Relaxed point defects in Y2HfO5 (Cmcm)

Each is one defect in a periodic cell, named by the atoms that it adds and removes. Nearby atoms may have rearranged, and its site needn't be the most stable one. Unless it was free, the lattice is the bulk crystal's, which may come from another functional.

O in place of one Y atom (Hf10O51Y19, charge -1), loosely relaxed in r2SCAN:
80
Lattice="0 0 -10.8348 0 11.1871 0 10.2271 5.5936 0" pbc="T T T"
Y 2.032 7.13 -10.127
Y 6.184 7.177 -10.119
Y 4.071 12.68 -10.103
Y 8.193 12.811 -10.138
O 4.065 7.897 -9.891
O 0.017 8.088 -9.878
O 6.116 13.504 -9.884
O 8.102 8.086 -9.843
O 2.017 4.904 -9.652
O 6.155 5.042 -9.551
O 4.22 10.596 -9.556
O 0.693 10.732 -9.495
O 8.297 10.748 -9.529
O 1.886 1.724 -9.392
O 0.59 0.977 -9.196
O 4.058 2.97 -8.204
Hf 8.218 9.252 -8.172
Hf 1.97 3.649 -8.074
Hf 6.106 3.616 -8.147
O 2.052 8.463 -8.094
O 6.065 8.554 -8.102
Hf 4.104 9.182 -8.125
O 8.189 14.201 -8.135
Hf 0.048 9.151 -8.048
O 10.22 8.935 -7.917
O 10.149 16.216 -6.766
O 6.093 5.048 -6.733
O 2.157 5.082 -6.722
O 4.015 10.637 -6.73
O 7.99 10.686 -6.7
O 2.056 2.37 -6.363
O 8.156 7.953 -6.422
O 6.106 13.538 -6.4
O 10.223 13.522 -6.394
Y 10.21 7.19 -6.308
O 4.079 7.941 -6.338
Y 6.137 7.168 -6.155
Y 4.066 12.746 -6.156
Y 2.059 7.162 -6.094
Y 8.14 12.757 -6.131
Y 2.025 4.013 -4.705
Y 6.112 4.043 -4.716
Y 4.08 9.628 -4.707
Y 8.161 9.642 -4.73
Y 10.193 15.305 -4.677
O 10.204 8.895 -4.552
O 4.091 3.245 -4.465
O 6.112 8.848 -4.473
O 2.009 8.87 -4.46
O 8.163 14.471 -4.462
O 0.002 0.632 -4.331
O 2.019 6.139 -4.101
O 6.098 6.135 -4.143
O 4.118 11.734 -4.137
O 8.19 11.769 -4.115
O 2.069 2.594 -2.778
Hf 10.182 7.576 -2.777
O 8.132 8.15 -2.775
Hf 2.022 7.607 -2.715
Hf 6.135 7.567 -2.724
O 4.057 8.226 -2.73
Hf 4.068 13.149 -2.711
Hf 8.171 13.19 -2.689
O 6.112 13.822 -2.688
O 10.212 13.86 -2.691
O 10.209 6.036 -1.611
O 6.068 6.13 -1.309
O 2.045 6.155 -1.309
O 10.21 9.08 -1.329
O 4.06 11.704 -1.3
O 8.144 11.769 -1.285
O 2.036 8.827 -0.951
O 6.137 8.84 -0.995
O 8.173 14.509 -0.952
O 4.011 3.195 -0.901
Y 1.959 4.06 -0.868
Y 0.023 9.748 -0.751
Y 6.084 4.031 -0.718
Y 4.096 9.593 -0.728
Y 8.235 9.589 -0.662

O in place of one Y atom (Hf10O51Y19, charge -3), loosely relaxed in r2SCAN:
80
Lattice="0 0 -10.8348 0 11.1871 0 10.2271 5.5936 0" pbc="T T T"
Y 2.063 7.113 -10.128
Y 6.184 7.154 -10.094
Y 4.189 12.706 -10.13
Y 8.214 12.743 -10.128
O 0.873 2.708 -9.984
O 4.1 7.926 -9.898
O 6.175 13.532 -9.912
O 0.024 7.803 -9.829
O 8.104 8.065 -9.811
O 2.189 2.156 -9.661
O 2.185 5.03 -9.558
O 6.147 5.029 -9.535
O 4.19 10.607 -9.545
O 8.242 10.69 -9.505
O 10.211 16.095 -9.496
Hf 1.838 3.629 -8.166
O 4.191 2.899 -8.127
Hf 6.13 3.594 -8.119
O 2.062 8.512 -8.117
O 6.049 8.51 -8.081
Hf 4.08 9.177 -8.121
Hf 8.156 9.231 -8.118
O 8.168 14.103 -8.107
Hf 10.223 14.756 -8.137
O 10.117 9.012 -7.691
O 2.124 5.043 -6.716
O 6.139 5.03 -6.706
O 4.033 10.625 -6.721
O 7.868 10.65 -6.656
O 10.217 16.154 -6.692
O 2.035 2.313 -6.449
O 8.108 7.888 -6.374
Y 10.181 7.132 -6.263
O 4.055 7.937 -6.332
O 6.139 13.533 -6.325
O 10.216 13.455 -6.304
Y 4.077 12.75 -6.188
Y 2.025 7.128 -6.117
Y 6.093 7.135 -6.128
Y 8.165 12.722 -6.111
Y 2.014 3.999 -4.737
Y 6.125 4.007 -4.689
Y 4.063 9.617 -4.695
Y 8.156 9.596 -4.702
Y 10.212 15.245 -4.67
O 10.206 8.846 -4.573
O 4.078 3.229 -4.48
O 6.094 8.824 -4.452
O 2.026 8.843 -4.43
O 8.172 14.441 -4.429
O 10.199 6.191 -4.301
O 2.04 6.112 -4.114
O 6.055 6.108 -4.116
O 4.113 11.722 -4.143
O 8.204 11.714 -4.098
O 2.079 2.538 -2.758
Hf 10.2 7.569 -2.773
O 8.115 8.101 -2.774
Hf 2.006 7.544 -2.685
Hf 6.12 7.549 -2.704
O 4.062 8.205 -2.698
Hf 4.078 13.145 -2.72
Hf 8.195 13.146 -2.678
O 10.218 13.724 -2.704
O 6.128 13.808 -2.705
O 0.018 0.453 -1.6
O 10.186 9.243 -1.541
O 2.06 6.103 -1.292
O 6.109 6.121 -1.283
O 4.125 11.695 -1.307
O 8.079 11.721 -1.274
O 4.071 3.206 -0.954
O 6.149 8.83 -0.98
O 8.196 14.459 -0.958
O 2.033 8.832 -0.943
Y 1.936 3.95 -0.725
Y 6.127 4.021 -0.719
Y 4.098 9.584 -0.724
Y 8.257 9.556 -0.661
Y 0.006 9.777 -0.639

O in place of one Y atom (Hf10O51Y19, charge -2, atomic moments summing to 0.8 μB), loosely relaxed in r2SCAN:
80
Lattice="0 0 -10.8348 0 11.1871 0 10.2271 5.5936 0" pbc="T T T"
Y 2.04 7.188 -10.141
Y 6.177 7.186 -10.111
Y 4.051 12.78 -10.111
Y 8.186 12.783 -10.14
O 2.122 2.485 -9.85
O 4.089 7.954 -9.898
O 6.139 13.549 -9.898
O 10.226 13.657 -9.878
O 8.107 8.078 -9.849
O 1.946 5.13 -9.534
O 6.166 5.054 -9.534
O 4.066 10.648 -9.536
O 8.281 10.725 -9.534
O 10.21 16.262 -9.429
O 10.226 6.385 -9.07
Hf 1.988 3.648 -8.172
Hf 8.237 9.243 -8.172
O 4.157 2.98 -8.108
Hf 6.124 3.611 -8.124
O 2.041 8.509 -8.096
O 6.07 8.574 -8.109
Hf 4.102 9.206 -8.125
O 8.185 14.099 -8.093
Hf -0.001 9.02 -7.985
O -0.001 3.341 -7.922
O 6.184 5.047 -6.716
O 2.253 5.058 -6.69
O 0.007 10.509 -6.712
O 4.048 10.642 -6.717
O 7.978 10.652 -6.689
O 2.056 2.32 -6.439
Y 10.225 7.118 -6.386
O 8.168 7.915 -6.439
O -0.001 7.812 -6.344
O 4.089 7.95 -6.35
O 6.136 13.543 -6.347
Y 6.139 7.163 -6.157
Y 4.087 12.757 -6.157
Y 2.091 7.116 -6.099
Y 8.135 12.709 -6.097
Y 2.04 4.004 -4.73
Y 6.141 4.037 -4.699
Y 4.086 9.63 -4.7
Y 8.186 9.597 -4.729
O 0 3.285 -4.564
Y 0 9.703 -4.621
O 4.107 3.243 -4.481
O 6.121 8.836 -4.48
O 10.215 6.234 -4.373
O 2.032 8.856 -4.448
O 8.197 14.448 -4.448
O 2.037 6.127 -4.101
O 6.094 6.136 -4.135
O 4.132 11.731 -4.135
O 8.19 11.72 -4.099
Hf 0.001 1.983 -2.8
O 2.083 2.549 -2.784
O 8.144 8.143 -2.783
Hf 2.05 7.565 -2.693
Hf 6.145 7.573 -2.718
O 0.001 8.208 -2.675
O 4.078 8.222 -2.713
Hf 4.083 13.168 -2.719
Hf 8.179 13.159 -2.692
O 6.15 13.816 -2.712
O 0.007 0.386 -1.684
O -0.001 3.489 -1.373
O 6.127 6.149 -1.295
O 2.085 6.153 -1.282
O 4.105 11.744 -1.295
O 8.142 11.748 -1.28
O 4.076 3.269 -0.993
O 2.046 8.882 -0.964
O 6.151 8.861 -0.993
O 8.182 14.476 -0.964
Y 0 9.713 -0.78
Y 1.962 3.98 -0.685
Y 6.117 4.048 -0.724
Y 4.111 9.641 -0.725
Y 8.263 9.573 -0.684

O in place of one Y atom (Hf10O51Y19, charge +2, atomic moments summing to 0.8 μB), loosely relaxed in r2SCAN:
80
Lattice="0 0 -10.8348 0 11.1871 0 10.2271 5.5936 0" pbc="T T T"
O 0.034 0.977 -10.569
Y 6.088 7.098 -10.135
Y 2.04 7.165 -10.104
Y 4.132 12.694 -10.133
Y 8.181 12.758 -10.103
O 4.072 7.901 -9.872
O 6.149 13.495 -9.871
O 10.224 13.761 -9.883
O 2.072 2.378 -9.829
O 8.149 7.965 -9.821
O 0.103 11.066 -9.834
O 6.127 5.012 -9.558
O 4.111 10.606 -9.558
O 1.995 5.066 -9.527
O 8.237 10.66 -9.526
O 4.048 2.969 -8.18
O 6.176 8.558 -8.183
Hf 6.098 3.608 -8.125
Hf 1.972 3.671 -8.07
O 2.033 8.56 -8.094
Hf 4.126 9.202 -8.126
Hf 8.251 9.266 -8.069
O 8.192 14.151 -8.092
O 10.224 8.756 -7.936
Hf 10.225 14.672 -7.947
O 10.22 16.228 -6.751
O 6.127 5.036 -6.72
O 2.112 5.073 -6.671
O 4.092 10.629 -6.72
O 8.107 10.666 -6.669
O 4.128 7.934 -6.392
O 6.096 13.527 -6.392
O 10.226 13.479 -6.375
O 2.035 2.362 -6.344
O 8.189 7.956 -6.344
Y 10.225 7.174 -6.157
Y 6.163 7.14 -6.14
Y 2.114 7.156 -6.101
Y 4.062 12.733 -6.139
Y 8.11 12.749 -6.1
Y 2.088 4.035 -4.677
Y 6.124 4.037 -4.7
Y 4.099 9.632 -4.7
Y 8.135 9.628 -4.676
Y 10.224 15.226 -4.658
O 4.101 3.243 -4.457
O 2.04 8.837 -4.463
O 6.122 8.836 -4.457
O 10.225 8.861 -4.469
O 8.183 14.431 -4.462
O 2.09 6.133 -4.112
O 6.14 6.134 -4.133
O 4.082 11.728 -4.132
O 8.134 11.726 -4.11
O 10.225 6.102 -3.976
Hf 10.225 7.747 -2.781
O 2.059 2.622 -2.731
Hf 2.095 7.548 -2.711
Hf 6.142 7.557 -2.714
O 4.096 8.194 -2.704
O 8.164 8.212 -2.73
Hf 8.13 13.141 -2.71
Hf 4.083 13.151 -2.713
O 6.127 13.786 -2.703
O 10.226 13.812 -2.713
O 6.126 6.112 -1.303
O 2.053 6.157 -1.266
O 4.093 11.706 -1.303
O 8.167 11.75 -1.265
O 10.224 9.01 -1.178
O 0.005 0.613 -1.111
O 2.053 8.845 -0.966
O 8.172 14.44 -0.966
O 4.066 3.217 -0.935
O 6.158 8.808 -0.934
Y -0.001 9.485 -0.852
Y 2.007 4.041 -0.706
Y 6.104 4.01 -0.733
Y 4.12 9.605 -0.733
Y 8.215 9.633 -0.703

O in place of one Hf atom (Hf9O51Y20, charge -2), loosely relaxed in r2SCAN:
80
Lattice="0 0 -10.8348 0 11.1871 0 10.2271 5.5936 0" pbc="T T T"
O -0.001 7.811 -10.209
Y 0 1.631 -10.128
Y 6.175 7.12 -10.132
Y 2.034 7.199 -10.064
Y 4.052 12.714 -10.133
Y 8.191 12.792 -10.064
O 4.187 7.943 -9.985
O 6.039 13.536 -9.987
O 2.029 2.369 -9.893
O 8.198 7.962 -9.892
O 2.058 5.046 -9.545
O 6.136 5.021 -9.536
O 4.09 10.615 -9.536
O 8.17 10.64 -9.545
O 0 10.766 -9.335
O 4.05 2.911 -8.128
O 0 3.012 -8.128
Hf 6.096 3.541 -8.128
Hf 2.055 3.63 -8.128
O 2.365 8.242 -8.129
O 6.176 8.505 -8.128
Hf 4.129 9.136 -8.127
Hf 8.17 9.224 -8.128
O 0.006 9.941 -8.129
O 7.862 13.837 -8.128
O 0.001 10.768 -6.924
O 2.058 5.046 -6.711
O 6.136 5.02 -6.719
O 4.09 10.616 -6.719
O 8.169 10.64 -6.711
O 2.029 2.369 -6.364
O 8.198 7.962 -6.364
O 4.188 7.942 -6.27
O 6.039 13.536 -6.269
Y 2.034 7.2 -6.191
Y 8.191 12.792 -6.192
Y 0.001 1.631 -6.128
Y 6.175 7.12 -6.123
Y 4.052 12.714 -6.122
O 10.226 13.404 -6.047
Y 0.001 9.537 -4.756
Y 6.104 4.007 -4.702
Y 2.042 4.07 -4.693
Y 4.122 9.601 -4.702
Y 8.185 9.664 -4.692
O 0 3.266 -4.445
O 4.046 3.26 -4.424
O 2.077 8.889 -4.428
O 6.181 8.852 -4.424
O 8.151 14.482 -4.428
O 0 0.535 -4.184
O 6.159 6.128 -4.12
O 2.106 6.15 -4.111
O 4.068 11.722 -4.12
O 8.123 11.744 -4.112
Hf 0 1.927 -2.711
O 2.013 2.579 -2.71
Hf 2.068 7.585 -2.711
Hf 6.162 7.563 -2.711
O 0 8.23 -2.711
O 4.126 8.192 -2.71
O 8.214 8.174 -2.71
Hf 4.066 13.157 -2.711
Hf 8.16 13.179 -2.711
O 6.102 13.785 -2.71
O 6.158 6.129 -1.3
O 2.104 6.151 -1.31
O 4.066 11.723 -1.301
O 8.123 11.745 -1.31
O 0 0.536 -1.238
O 0 3.265 -0.976
O 4.046 3.259 -0.997
O 2.076 8.887 -0.993
O 6.181 8.852 -0.996
O 8.151 14.482 -0.993
Y 6.104 4.007 -0.719
Y 2.041 4.071 -0.729
Y 0 9.539 -0.665
Y 4.122 9.602 -0.719
Y 8.185 9.665 -0.729

O in place of one Hf atom (Hf9O51Y20, charge -4), loosely relaxed in r2SCAN:
80
Lattice="0 0 -10.8348 0 11.1871 0 10.2271 5.5936 0" pbc="T T T"
O 0.002 7.282 -10.665
Y -0.001 1.608 -10.151
Y 6.176 7.141 -10.119
Y 1.992 7.236 -10.062
Y 4.053 12.735 -10.119
Y 8.238 12.835 -10.057
O 4.195 7.979 -9.97
O 6.032 13.573 -9.971
O 2.037 2.386 -9.88
O 8.19 7.982 -9.882
O 6.132 5.041 -9.516
O 2.12 5.072 -9.512
O 4.091 10.635 -9.519
O 8.11 10.668 -9.511
O 10.21 16.428 -9.53
O 10.216 14.968 -9.428
O 4.055 2.909 -8.112
O 0 3.068 -8.132
Hf 6.098 3.543 -8.114
Hf 2.036 3.636 -8.115
O 2.378 8.232 -8.101
O 6.173 8.502 -8.113
Hf 4.131 9.141 -8.115
Hf 8.19 9.231 -8.116
O 7.85 13.825 -8.097
O 6.106 5.034 -6.706
O 2.07 5.06 -6.703
O 4.121 10.629 -6.706
O 8.158 10.652 -6.701
O 0.016 10.745 -6.555
O 2.034 2.38 -6.355
O 8.194 7.971 -6.357
O 4.198 7.961 -6.252
Y 2.03 7.21 -6.161
Y 8.195 12.803 -6.161
O 6.027 13.554 -6.249
Y 0.001 1.524 -6.118
Y 6.184 7.134 -6.112
Y 4.043 12.728 -6.11
O -0.001 7.707 -5.981
Y 0.001 9.622 -4.821
Y 6.109 4.02 -4.685
Y 2.036 4.081 -4.695
Y 4.119 9.615 -4.685
Y 8.192 9.673 -4.694
O 0.001 3.344 -4.408
O 4.046 3.272 -4.424
O 2.09 8.892 -4.404
O 6.181 8.863 -4.426
O 8.138 14.485 -4.404
O 6.168 6.148 -4.1
O 2.142 6.151 -4.097
O 10.219 6.193 -4.051
O 4.057 11.742 -4.099
O 8.086 11.744 -4.096
Hf 0 2.016 -2.692
O 2.033 2.655 -2.687
Hf 2.054 7.588 -2.693
Hf 6.167 7.598 -2.695
O 0.001 8.117 -2.697
O 4.153 8.24 -2.704
O 8.194 8.248 -2.687
Hf 4.062 13.193 -2.695
Hf 8.175 13.182 -2.693
O 6.074 13.835 -2.704
O 0.007 0.604 -1.288
O 2.332 6.168 -1.306
O 6.175 6.15 -1.291
O 4.052 11.745 -1.291
O 7.897 11.765 -1.303
O 4.049 3.271 -0.966
O 2.093 8.915 -1.008
O 6.179 8.864 -0.966
O 8.136 14.509 -1.01
O 0 3.353 -0.937
Y 6.104 4.026 -0.706
Y 2.053 4.124 -0.695
Y 0 9.57 -0.683
Y 4.124 9.621 -0.708
Y 8.174 9.72 -0.695

O in place of one Hf atom (Hf9O51Y20, charge -6), loosely relaxed in r2SCAN:
80
Lattice="0 0 -10.8348 0 11.1871 0 10.2271 5.5936 0" pbc="T T T"
O 10.175 13.353 -10.524
Y 0.013 1.566 -10.153
Y 8.197 12.793 -10.181
Y 6.084 7.146 -10.131
Y 4.05 12.736 -10.15
O 6.039 13.549 -10.006
O 2.048 2.385 -9.902
O 4.06 7.946 -9.902
O 8.156 7.93 -9.906
O 0.225 10.782 -9.745
O 6.082 5.047 -9.575
Y 1.716 7.153 -9.644
O 8.08 10.634 -9.558
O 2.24 5.008 -9.516
O 4.174 10.654 -9.535
O 7.96 14.017 -8.313
Hf 6.137 3.565 -8.157
Hf 8.181 9.184 -8.153
O 4.092 2.873 -8.137
O 0.004 3.032 -8.133
Hf 2.079 3.615 -8.103
O 6.163 8.47 -8.142
Hf 4.122 9.19 -8.109
O 2.281 8.569 -8.026
O 0.294 6.604 -7.88
O 6.125 5.059 -6.761
O 8.045 10.593 -6.762
O 2.338 4.996 -6.685
O 4.186 10.664 -6.704
Y 8.685 12.697 -6.71
O 2.074 2.317 -6.381
O 8.167 7.978 -6.362
O 6.182 13.575 -6.358
O 9.879 16.357 -6.439
Y 1.83 7.19 -6.288
O 4.136 7.955 -6.296
Y 6.14 7.147 -6.133
Y 10.211 7.15 -6.134
Y 4.154 12.756 -6.133
O 10.194 13.412 -5.505
Y 6.182 4.013 -4.75
Y 2.085 4.11 -4.704
Y 4.073 9.611 -4.702
Y 8.14 9.777 -4.728
Y 10.201 15.361 -4.617
O 4.1 3.259 -4.469
O 10.206 9.058 -4.461
O 6.152 8.879 -4.45
O 2.076 9.004 -4.322
O 8.09 11.875 -4.25
O 0.256 0.763 -4.08
O 2.119 6.178 -4.108
O 6.102 6.159 -4.134
O 4.089 11.749 -4.127
O 8.141 14.86 -4.023
Hf 8.207 13.211 -2.784
Hf 0.006 2.147 -2.717
O 2.053 2.738 -2.703
Hf 1.987 7.619 -2.68
Hf 6.125 7.603 -2.725
O 4.15 8.211 -2.702
O 8.165 8.311 -2.729
Hf 4.076 13.186 -2.72
O 10.209 13.685 -2.66
O 6.05 13.777 -2.722
O 10.046 6.295 -1.38
O 8.012 11.721 -1.373
O 6.137 6.159 -1.318
O 4.041 11.736 -1.312
O 2.109 6.253 -1.208
O 2.043 9.091 -1.163
O 4.057 3.279 -0.99
O 0.01 3.44 -0.971
O 6.127 8.845 -0.955
O 8.105 14.489 -1.002
Y 6.112 4.031 -0.76
Y 2.074 4.174 -0.704
Y 4.041 9.593 -0.69
Y 8.144 9.668 -0.724
Y 10.208 15.286 -0.688

O in place of one Hf atom (Hf9O51Y20, charge -1, atomic moments summing to 0.9 μB), loosely relaxed in r2SCAN:
80
Lattice="0 0 -10.8348 0 11.1871 0 10.2271 5.5936 0" pbc="T T T"
Y 0 1.683 -10.151
O -0.001 7.861 -10.213
Y 6.162 7.126 -10.131
Y 2.029 7.2 -10.063
Y 4.064 12.72 -10.131
Y 8.198 12.793 -10.063
O 4.168 7.947 -9.965
O 6.058 13.54 -9.967
O 2.028 2.358 -9.891
O 8.199 7.949 -9.89
O 2.048 5.045 -9.545
O 6.161 5.029 -9.537
O 4.066 10.623 -9.538
O 8.181 10.638 -9.545
O 0.004 10.689 -9.263
O 4.053 2.929 -8.128
O 0 2.994 -8.128
Hf 2.063 3.636 -8.128
Hf 6.112 3.559 -8.128
O 2.301 8.331 -8.128
O 6.174 8.525 -8.128
Hf 4.114 9.154 -8.128
Hf 8.163 9.23 -8.128
O 0.009 9.925 -8.128
O 7.924 13.92 -8.128
O 0.004 10.69 -6.994
O 2.048 5.045 -6.711
O 6.162 5.028 -6.719
O 4.065 10.623 -6.718
O 8.181 10.638 -6.711
O 2.028 2.358 -6.365
O 8.199 7.95 -6.366
O 4.168 7.948 -6.291
O 6.058 13.54 -6.289
Y 2.029 7.201 -6.193
Y 8.198 12.794 -6.193
Y 0 1.683 -6.104
Y 6.162 7.126 -6.125
Y 4.064 12.719 -6.125
O 0 7.862 -6.042
Y 6.101 4.016 -4.701
Y 2.05 4.073 -4.69
Y 4.125 9.609 -4.701
Y 8.176 9.666 -4.689
Y 0 9.498 -4.65
O 0 3.243 -4.456
O 4.048 3.254 -4.43
O 6.179 8.847 -4.431
O 2.086 8.881 -4.417
O 8.141 14.474 -4.416
O 0.001 0.52 -4.207
O 2.113 6.15 -4.12
O 6.157 6.131 -4.123
O 4.067 11.725 -4.123
O 8.114 11.743 -4.12
Hf 0 1.911 -2.71
O 2.001 2.574 -2.711
Hf 2.11 7.568 -2.71
Hf 6.167 7.555 -2.711
O 0 8.204 -2.711
O 4.136 8.178 -2.711
O 8.225 8.166 -2.711
Hf 4.06 13.149 -2.711
Hf 8.118 13.162 -2.71
O 6.091 13.769 -2.71
O 2.113 6.149 -1.301
O 6.156 6.131 -1.298
O 4.066 11.724 -1.298
O 8.114 11.742 -1.301
O 0.001 0.52 -1.214
O 0 3.243 -0.965
O 4.048 3.255 -0.992
O 6.179 8.847 -0.991
O 2.086 8.881 -1.004
O 8.141 14.474 -1.004
Y 0 9.498 -0.771
Y 6.101 4.016 -0.72
Y 2.05 4.073 -0.732
Y 4.125 9.609 -0.72
Y 8.176 9.666 -0.732

O in place of one Hf atom (Hf9O51Y20, charge -3, atomic moments summing to 0.9 μB), loosely relaxed in r2SCAN:
80
Lattice="0 0 -10.8348 0 11.1871 0 10.2271 5.5936 0" pbc="T T T"
O 0 7.75 -10.274
Y 0 1.597 -10.155
Y 6.174 7.117 -10.128
Y 2.027 7.201 -10.069
Y 4.053 12.711 -10.13
Y 8.199 12.794 -10.069
O 4.188 7.945 -9.986
O 6.039 13.538 -9.987
O 2.037 2.363 -9.891
O 8.19 7.958 -9.891
O 10.222 16.32 -9.71
O 2.061 5.045 -9.536
O 6.123 5.018 -9.534
O 4.104 10.612 -9.535
O 8.167 10.64 -9.536
O 4.056 2.904 -8.128
O 0 3.015 -8.128
Hf 6.101 3.533 -8.128
Hf 2.044 3.617 -8.128
O 2.365 8.228 -8.128
O 6.171 8.499 -8.128
Hf 4.126 9.128 -8.128
Hf 8.184 9.211 -8.128
O 7.862 13.819 -8.128
O 10.224 15.723 -8.135
O 2.061 5.045 -6.719
O 6.124 5.017 -6.722
O 4.105 10.612 -6.721
O 8.166 10.639 -6.719
O 0.002 10.729 -6.545
O 2.037 2.364 -6.365
O 8.19 7.958 -6.365
O 4.189 7.945 -6.269
O 6.039 13.539 -6.268
Y 2.028 7.2 -6.187
Y 8.199 12.794 -6.186
Y 0 1.595 -6.1
Y 6.175 7.117 -6.127
Y 4.053 12.711 -6.126
O 0 7.748 -5.983
Y 6.108 4.007 -4.701
Y 2.047 4.071 -4.703
Y 0 9.564 -4.729
Y 4.119 9.601 -4.701
Y 8.18 9.665 -4.703
O 0 3.312 -4.448
O 4.052 3.254 -4.436
O 6.175 8.847 -4.436
O 2.087 8.881 -4.409
O 8.14 14.475 -4.408
O 2.151 6.142 -4.115
O 6.165 6.13 -4.118
O 10.225 6.166 -4.102
O 4.062 11.724 -4.118
O 8.076 11.736 -4.115
Hf 0 1.983 -2.71
O 2.03 2.625 -2.71
Hf 2.064 7.574 -2.711
Hf 6.164 7.572 -2.71
O 0 8.137 -2.71
O 4.141 8.199 -2.71
O 8.197 8.219 -2.71
Hf 4.065 13.165 -2.711
Hf 8.164 13.167 -2.711
O 6.086 13.792 -2.711
O 2.151 6.143 -1.306
O 6.164 6.13 -1.302
O 10.226 6.166 -1.315
O 4.061 11.724 -1.303
O 8.076 11.736 -1.306
O 0 3.312 -0.971
O 4.052 3.254 -0.985
O 6.175 8.847 -0.984
O 2.087 8.881 -1.013
O 8.14 14.475 -1.014
Y 6.108 4.007 -0.72
Y 2.047 4.072 -0.718
Y -0.001 9.563 -0.696
Y 4.119 9.601 -0.72
Y 8.18 9.666 -0.718

O in place of one Hf atom (Hf9O51Y20, charge -5, atomic moments summing to 0.8 μB), loosely relaxed in r2SCAN:
80
Lattice="0 0 -10.8348 0 11.1871 0 10.2271 5.5936 0" pbc="T T T"
O 10.194 13.368 -10.473
Y 0.018 1.573 -10.133
Y 6.127 7.153 -10.136
Y 4.062 12.741 -10.142
Y 8.228 12.803 -10.087
O 4.112 7.959 -9.953
O 6.055 13.561 -10
O 2.057 2.409 -9.898
Y 1.874 7.222 -9.876
O 8.171 7.954 -9.887
O 0.278 10.791 -9.747
O 6.103 5.053 -9.556
O 8.123 10.647 -9.551
O 2.107 5.062 -9.504
O 4.181 10.651 -9.539
O 7.912 13.966 -8.206
O 4.084 2.881 -8.138
O 0.003 3.076 -8.114
Hf 2.071 3.621 -8.108
Hf 6.111 3.575 -8.146
O 2.32 8.453 -8.088
O 6.162 8.481 -8.142
Hf 4.134 9.185 -8.119
Hf 8.174 9.222 -8.134
O 0.172 6.56 -7.772
O 2.337 5 -6.69
O 6.087 5.051 -6.74
O 7.97 10.632 -6.739
O 4.129 10.653 -6.71
O 9.879 16.413 -6.494
O 2.062 2.34 -6.38
O 8.165 8.007 -6.354
Y 8.366 12.772 -6.383
Y 1.928 7.165 -6.275
O 4.154 7.957 -6.29
O 6.126 13.556 -6.311
Y 6.154 7.146 -6.132
Y 10.205 7.182 -6.123
Y 4.109 12.746 -6.124
O 0.014 7.9 -5.827
Y 6.142 4.025 -4.728
Y 2.068 4.097 -4.701
Y 4.083 9.613 -4.701
Y 8.146 9.733 -4.719
Y 10.205 15.34 -4.726
O 4.078 3.26 -4.454
O 10.21 9.029 -4.453
O 6.149 8.872 -4.443
O 2.075 8.957 -4.37
O 8.145 14.613 -4.31
O 8.132 11.831 -4.202
O 0.218 0.717 -4.071
O 2.086 6.174 -4.116
O 6.159 6.157 -4.123
O 4.087 11.748 -4.115
Hf 0.003 2.117 -2.711
O 2.053 2.716 -2.698
Hf 2.003 7.624 -2.699
Hf 6.14 7.608 -2.718
O 4.144 8.218 -2.709
O 8.172 8.302 -2.727
Hf 4.076 13.197 -2.712
Hf 8.206 13.216 -2.742
O 10.216 13.715 -2.708
O 6.071 13.814 -2.717
O 10.039 6.29 -1.354
O 6.144 6.16 -1.313
O 4.044 11.748 -1.308
O 8.034 11.751 -1.338
O 2.148 6.235 -1.241
O 2.067 9.006 -1.086
O 4.06 3.286 -0.981
O 0.014 3.429 -0.977
O 6.153 8.859 -0.968
O 8.131 14.524 -1.028
Y 6.118 4.033 -0.743
Y 2.063 4.155 -0.699
Y 4.081 9.613 -0.711
Y 0.004 9.705 -0.677
Y 8.168 9.687 -0.718

O in place of one Hf atom (Hf9O51Y20, charge +1, atomic moments summing to 0.9 μB), loosely relaxed in r2SCAN:
80
Lattice="0 0 -10.8348 0 11.1871 0 10.2271 5.5936 0" pbc="T T T"
Y 10.223 7.273 -10.158
Y 4.077 12.738 -10.154
Y 1.929 7.141 -10.139
Y 6.138 7.155 -10.119
Y 8.15 12.75 -10.107
O 10.156 13.494 -10.115
O 2.037 2.343 -9.888
O 8.182 7.936 -9.879
O 6.069 13.574 -9.925
O 4.064 7.915 -9.823
O 1.991 5.029 -9.568
O 6.167 5.062 -9.555
O 8.186 10.63 -9.55
O 4.16 10.643 -9.541
O 0.008 10.698 -9.257
Hf 5.989 3.656 -8.159
O 2.31 8.365 -8.23
O -0.001 2.982 -8.127
O 4.041 2.995 -8.132
Hf 2.023 3.644 -8.135
O 6.186 8.587 -8.124
Hf 8.203 9.237 -8.122
Hf 4.239 9.25 -8.096
O 0.03 9.949 -8.127
O 7.919 13.954 -8.033
O 0.007 10.699 -6.997
O 2.042 5.038 -6.706
O 6.07 5.05 -6.715
O 8.239 10.621 -6.688
O 4.064 10.656 -6.701
O 2.043 2.346 -6.376
O 8.189 7.936 -6.367
O 6.16 13.511 -6.43
O 4.156 7.982 -6.33
Y 2.074 7.158 -6.151
Y 0.003 1.68 -6.097
Y 6.149 7.145 -6.102
O 0.068 7.901 -6.141
Y 8.296 12.735 -6.118
Y 4.088 12.75 -6.136
Y 2.061 4.046 -4.688
Y 6.139 4.021 -4.71
Y 0.021 9.51 -4.658
Y 4.121 9.622 -4.672
Y 8.181 9.63 -4.672
O 0.006 3.229 -4.45
O 4.09 3.237 -4.479
O 6.164 8.834 -4.429
O 2.09 8.856 -4.422
O 8.17 14.432 -4.448
O 10.225 6.1 -4.203
O 2.105 6.138 -4.13
O 6.16 6.116 -4.11
O 4.102 11.733 -4.144
O 8.167 11.719 -4.109
Hf -0.001 1.906 -2.711
O 2.023 2.566 -2.724
Hf 6.146 7.549 -2.698
Hf 2.093 7.561 -2.715
O -0.001 8.217 -2.711
O 4.113 8.192 -2.694
O 8.203 8.159 -2.696
Hf 4.08 13.142 -2.723
Hf 8.133 13.154 -2.706
O 6.113 13.784 -2.728
O 2.055 6.125 -1.313
O 6.12 6.139 -1.277
O 4.062 11.708 -1.311
O 8.118 11.73 -1.293
O 10.225 6.1 -1.217
O 4.062 3.24 -0.992
O 2.056 8.837 -0.974
O 10.22 8.821 -0.97
O 8.135 14.449 -0.999
O 6.136 8.83 -0.941
Y 10.205 15.103 -0.763
Y 2.045 4.036 -0.748
Y 6.104 4.027 -0.748
Y 4.087 9.615 -0.711
Y 8.165 9.639 -0.733
